Relaxed crystal structures

SnSb2 (P-3m1), relaxed in r2SCAN+rVV10:
{"group": "P-3m1", "cell": {"a": 4.315, "c": 5.317}, "sites": [["Sn", "1a", 0, 0, 0], ["Sb", "2d", "1/3", "2/3", 0.3282]]}

Sb2Te (P-3m1), relaxed in r2SCAN+rVV10:
{"group": "P-3m1", "cell": {"a": 4.359, "c": 5.488}, "sites": [["Te", "1a", 0, 0, 0], ["Sb", "2d", "1/3", "2/3", 0.3503]]}

GeSb2 (P-3m1), relaxed in r2SCAN+rVV10:
{"group": "P-3m1", "cell": {"a": 4.146, "c": 5.1}, "sites": [["Ge", "1a", 0, 0, 0], ["Sb", "2d", "1/3", "2/3", 0.314]]}

LiSb2 (Fm-3m), relaxed in r2SCAN+rVV10:
{"group": "Fm-3m", "cell": {"a": 6.592}, "sites": [["Li", "4a", 0, 0, 0], ["Sb", "8c", 0.25, 0.25, 0.25]]}

CuSb2 (Fm-3m), relaxed in r2SCAN+rVV10:
{"group": "Fm-3m", "cell": {"a": 6.527}, "sites": [["Cu", "4a", 0, 0, 0], ["Sb", "8c", 0.25, 0.25, 0.25]]}

GeSb2 (P-3m1), relaxed in r2SCAN+rVV10:
{"group": "P-3m1", "cell": {"a": 4.095, "c": 10.897}, "sites": [["Ge", "2c", 0, 0, 0.2673], ["Sb", "2d", "1/3", "2/3", 0.3908], ["Sb", "2d", "1/3", "2/3", 0.9223]]}

AuSb2 (Pa-3), relaxed in r2SCAN+rVV10:
{"group": "Pa-3", "cell": {"a": 6.699}, "sites": [["Au", "4a", 0, 0, 0], ["Sb", "8c", 0.3759, 0.3759, 0.3759]]}

SnSb2 (P4/mmm), relaxed in r2SCAN+rVV10:
{"group": "P4/mmm", "cell": {"a": 3.059, "c": 9.185}, "sites": [["Sn", "1a", 0, 0, 0], ["Sb", "2g", 0, 0, 0.3342]]}

InSb2 (P4/mmm), relaxed in r2SCAN+rVV10:
{"group": "P4/mmm", "cell": {"a": 3.062, "c": 9.18}, "sites": [["In", "1a", 0, 0, 0], ["Sb", "2g", 0, 0, 0.3358]]}

SnSb2 (Cmmm), relaxed in r2SCAN+rVV10:
{"group": "Cmmm", "cell": {"a": 13.021, "b": 4.334, "c": 3.044}, "sites": [["Sn", "2a", 0, 0, 0], ["Sb", "4g", 0.3337, 0, 0]]}

SnSb2 (P6/mmm), relaxed in r2SCAN+rVV10:
{"group": "P6/mmm", "cell": {"a": 3.241, "c": 9.207}, "sites": [["Sn", "1a", 0, 0, 0], ["Sb", "2e", 0, 0, 0.3335]]}

InSb2 (P-3m1), relaxed in r2SCAN:
{"group": "P-3m1", "cell": {"a": 4.287, "c": 5.458}, "sites": [["In", "1a", 0, 0, 0], ["Sb", "2d", "1/3", "2/3", 0.3362]]}

Sb2As (P-3m1), relaxed in r2SCAN+rVV10:
{"group": "P-3m1", "cell": {"a": 4.171, "c": 5.109}, "sites": [["As", "1a", 0, 0, 0], ["Sb", "2d", "1/3", "2/3", 0.3203]]}
